Relaxed structures: Ag4Bi3SbO4S4

In Ag4Bi3SbO4S4, every Bi atom was replaced by Y, In or La. Each began in the structure of Ag4Bi3SbO4S4, and the atoms and the lattice relaxed within its symmetry.

Ag4Bi3SbO4S4 (I4mm), unstable to distortion according to a learned potential, relaxed in r2SCAN (VASP):
{"group": "I4mm", "cell": {"a": 5.541, "c": 18.404}, "sites": [["Ag", "8c", 0.2487, 0.2487, 0.751], ["Bi", "2a", 0, 0, 0.4278], ["Bi", "4b", 0, 0.5, 0.069], ["O", "8c", 0.2432, 0.2432, 0.9988], ["S", "2a", 0, 0, 0.1508], ["S", "2a", 0, 0, 0.6467], ["S", "4b", 0, 0.5, 0.3482], ["Sb", "2a", 0, 0, 0.941]]}

Ag4Bi3SbO4S4 (I4mm), unstable to distortion according to a learned potential, relaxed in PBEsol (VASP):
{"group": "I4mm", "cell": {"a": 5.507, "c": 18.015}, "sites": [["Ag", "8c", 0.249, 0.249, 0.7509], ["Bi", "2a", 0, 0, 0.4265], ["Bi", "4b", 0, 0.5, 0.0706], ["O", "8c", 0.2442, 0.2442, 0.9987], ["S", "2a", 0, 0, 0.1513], ["S", "2a", 0, 0, 0.648], ["S", "4b", 0, 0.5, 0.3482], ["Sb", "2a", 0, 0, 0.9381]]}

Ag4Y3SbO4S4 (I4mm), unstable to distortion according to a learned potential, relaxed in PBEsol (VASP):
{"group": "I4mm", "cell": {"a": 5.441, "c": 17.679}, "sites": [["Ag", "8c", 0.2494, 0.2494, 0.7506], ["O", "8c", 0.2468, 0.2468, 0.0001], ["S", "2a", 0, 0, 0.1463], ["S", "2a", 0, 0, 0.6435], ["S", "4b", 0, 0.5, 0.3505], ["Sb", "2a", 0, 0, 0.9404], ["Y", "2a", 0, 0, 0.4339], ["Y", "4b", 0, 0.5, 0.0659]]}

Ag4In3SbO4S4 (I4mm), unstable to distortion according to a learned potential, relaxed in PBEsol (VASP):
{"group": "I4mm", "cell": {"a": 5.396, "c": 17.841}, "sites": [["Ag", "8c", 0.2491, 0.2491, 0.7503], ["In", "2a", 0, 0, 0.4383], ["In", "4b", 0, 0.5, 0.0622], ["O", "8c", 0.2455, 0.2455, 0.0011], ["S", "2a", 0, 0, 0.1473], ["S", "2a", 0, 0, 0.6444], ["S", "4b", 0, 0.5, 0.3501], ["Sb", "2a", 0, 0, 0.9399]]}

Ag4La3SbO4S4 (I4mm), unstable to distortion according to a learned potential, relaxed in PBEsol (VASP):
{"group": "I4mm", "cell": {"a": 5.624, "c": 17.767}, "sites": [["Ag", "8c", 0.2486, 0.2486, 0.751], ["La", "2a", 0, 0, 0.4254], ["La", "4b", 0, 0.5, 0.0724], ["O", "8c", 0.2422, 0.2422, 0.9984], ["S", "2a", 0, 0, 0.1518], ["S", "2a", 0, 0, 0.6484], ["S", "4b", 0, 0.5, 0.3441], ["Sb", "2a", 0, 0, 0.9435]]}

Ag4Y3SbO4S4 (I4mm), held on the lattice of Ag4Bi3SbO4S4, relaxed in r2SCAN (VASP):
{"group": "I4mm", "cell": {"a": 5.541, "c": 18.404}, "sites": [["Ag", "8c", 0.249, 0.249, 0.7513], ["O", "8c", 0.2455, 0.2455, 0], ["S", "2a", 0, 0, 0.1464], ["S", "2a", 0, 0, 0.6426], ["S", "4b", 0, 0.5, 0.349], ["Sb", "2a", 0, 0, 0.9447], ["Y", "2a", 0, 0, 0.4364], ["Y", "4b", 0, 0.5, 0.0634]]}

Ag4Y3SbO4S4 (I4mm), held on the lattice of Ag4Bi3SbO4S4, relaxed in PBEsol (VASP):
{"group": "I4mm", "cell": {"a": 5.507, "c": 18.016}, "sites": [["Ag", "8c", 0.2493, 0.2493, 0.7508], ["O", "8c", 0.2468, 0.2468, 0.0003], ["S", "2a", 0, 0, 0.1471], ["S", "2a", 0, 0, 0.644], ["S", "4b", 0, 0.5, 0.3492], ["Sb", "2a", 0, 0, 0.9419], ["Y", "2a", 0, 0, 0.4358], ["Y", "4b", 0, 0.5, 0.0644]]}
